Relaxed structures from a DFT study of the bcc Mo(110) / about 10 Å of melt-quenched W5Si3 / bcc Mo(110) junction

They can include metastable forms and reference structures, such as a clean host or a free molecule. Learned potentials proposed many of the starting structures, and made any amorphous part.

One of the parted halves (Mo60), relaxed in r2SCAN with the first 24 atoms held:
60
Lattice="8.9117 0 0 -4.4559 9.4523 0 0 0 44" pbc="T T F"
Mo 2.228 0 6.5
Mo 6.684 0 6.5
Mo 0 1.575 6.5
Mo 4.456 1.575 6.5
Mo 2.228 3.151 6.5
Mo 6.684 3.151 6.5
Mo 0 4.726 6.5
Mo 4.456 4.726 6.5
Mo -2.228 6.302 6.5
Mo 2.228 6.302 6.5
Mo 0 7.877 6.5
Mo 4.456 7.877 6.5
Mo 0 0 8.728
Mo 4.456 0 8.728
Mo 2.228 1.575 8.728
Mo 6.684 1.575 8.728
Mo 0 3.151 8.728
Mo 4.456 3.151 8.728
Mo -2.228 4.726 8.728
Mo 2.228 4.726 8.728
Mo 0 6.302 8.728
Mo 4.456 6.302 8.728
Mo -2.228 7.877 8.728
Mo 2.228 7.877 8.728
Mo 2.228 0 10.959
Mo 6.684 0 10.959
Mo 0 1.576 10.959
Mo 4.456 1.576 10.959
Mo 2.228 3.151 10.959
Mo 6.684 3.151 10.959
Mo 0 4.727 10.959
Mo 4.456 4.727 10.959
Mo -2.228 6.302 10.959
Mo 2.228 6.302 10.959
Mo 0 7.878 10.959
Mo 4.455 7.878 10.959
Mo -0.001 0.001 13.199
Mo 4.455 0.001 13.199
Mo 2.228 1.577 13.199
Mo 6.683 1.577 13.199
Mo 0 3.152 13.199
Mo 4.455 3.152 13.199
Mo -2.228 4.728 13.199
Mo 2.227 4.728 13.199
Mo 0 6.303 13.199
Mo 4.456 6.303 13.199
Mo -2.228 7.878 13.199
Mo 2.227 7.878 13.199
Mo 2.227 0.002 15.324
Mo 6.683 0.002 15.324
Mo 0 1.577 15.324
Mo 4.455 1.577 15.324
Mo 2.227 3.152 15.324
Mo 6.683 3.153 15.324
Mo -0.001 4.729 15.324
Mo 4.455 4.728 15.324
Mo -2.229 6.303 15.324
Mo 2.227 6.304 15.324
Mo 0 7.879 15.324
Mo 4.455 7.879 15.324

One of the parted halves (Mo60Si21W35), relaxed in r2SCAN with the first 24 atoms held:
116
Lattice="8.9117 0 0 -4.4559 9.4523 0 0 0 44" pbc="T T F"
Mo 0.182 0.252 34.515
Mo 4.638 0.252 34.515
Mo 2.41 1.828 34.515
Mo 6.866 1.828 34.515
Mo 0.182 3.403 34.515
Mo 4.638 3.403 34.515
Mo -2.046 4.978 34.515
Mo 2.41 4.978 34.515
Mo 0.182 6.554 34.515
Mo 4.638 6.554 34.515
Mo -2.046 8.129 34.515
Mo 2.41 8.129 34.515
Mo 2.41 0.252 36.742
Mo 6.866 0.252 36.742
Mo 0.182 1.828 36.742
Mo 4.638 1.828 36.742
Mo 2.41 3.403 36.742
Mo 6.866 3.403 36.742
Mo 0.182 4.978 36.742
Mo 4.638 4.978 36.742
Mo -2.046 6.554 36.742
Mo 2.41 6.554 36.742
Mo 0.182 8.129 36.742
Mo 4.638 8.129 36.742
Si -2.199 7.559 17.072
Si 4.758 0.189 17.204
Si 2.056 1.241 17.234
Si 6.445 1.753 17.327
Si -1.522 5.385 17.491
W 4.122 2.642 17.616
W 0.186 7.219 17.63
Si 1.829 3.576 17.733
W -0.17 2.133 18.125
W 2.643 8.83 18.077
W 4.937 6.003 18.204
Si 2.376 6.179 18.304
W -3.673 8.937 18.431
W 6.57 3.675 18.973
Si -1.277 9.126 19.113
W 0.309 4.865 19.291
W 4.926 1.395 19.679
W 3.512 4.185 19.662
W -1.909 6.793 19.761
W 1.856 1.881 19.882
W 1.025 7.976 19.926
W 7.743 0.848 20.09
W 3.944 7.169 20.264
Si 5.67 4.975 20.84
Si 1.903 5.988 20.942
W -3.369 8.993 21.105
Si 7.326 3.128 21.39
W -0.826 9.123 21.644
Si 3.637 2.456 21.745
W 1.198 3.736 21.703
W -0.355 6.349 21.905
W 6.119 0.886 22.259
W 3.715 5.153 22.334
W 0.084 1.442 22.673
W -2.869 6.715 22.735
W 3.583 8.383 23.224
W 5.554 3.593 23.286
Si 0.84 8.139 23.422
W -0.627 4.263 23.546
Si 1.582 5.799 23.535
Si -2.572 9.207 23.522
W 4.178 1.141 23.914
W 2.377 3.271 24.026
W 7.082 1.89 24.651
W 4.027 5.71 24.889
W -0.156 6.444 25.319
W 0.409 0.669 25.378
W -3.12 7.517 25.395
Si -0.954 8.759 25.532
W -2.221 4.926 25.584
Si 3.128 8.169 25.686
W 4.673 3.212 25.8
Si 0.047 3.303 25.795
Si 1.894 4.929 25.893
Si 5.357 0.675 26.019
Si 2.676 1.689 25.996
Mo 2.425 6.579 27.707
Mo 6.97 0.27 27.779
Mo 6.871 3.352 27.812
Mo 0.131 5.013 27.768
Mo 4.599 5.026 27.775
Mo -2.051 6.541 27.842
Mo 0.216 8.16 27.753
Mo 4.688 8.154 27.806
Mo 2.391 0.162 27.86
Mo 0.184 1.846 27.881
Mo 2.38 3.397 27.932
Mo 4.588 1.853 28.052
Mo -2.055 4.974 30.018
Mo 2.399 4.995 30.028
Mo 0.197 6.552 30.028
Mo 4.627 6.554 30.039
Mo 2.409 8.124 30.018
Mo 0.188 0.242 30.071
Mo 4.649 0.228 30.089
Mo 2.38 1.833 30.111
Mo 6.867 1.824 30.066
Mo 0.163 3.406 30.084
Mo 4.641 3.44 30.089
Mo -2.031 8.1 30.068
Mo 2.404 0.246 32.29
Mo 6.876 0.255 32.28
Mo 0.173 1.83 32.293
Mo 4.634 1.827 32.291
Mo 2.409 3.41 32.291
Mo 6.862 3.406 32.29
Mo 0.178 4.984 32.265
Mo 4.636 4.987 32.279
Mo -2.043 6.554 32.278
Mo 2.409 6.56 32.28
Mo 0.192 8.127 32.279
Mo 4.633 8.125 32.275
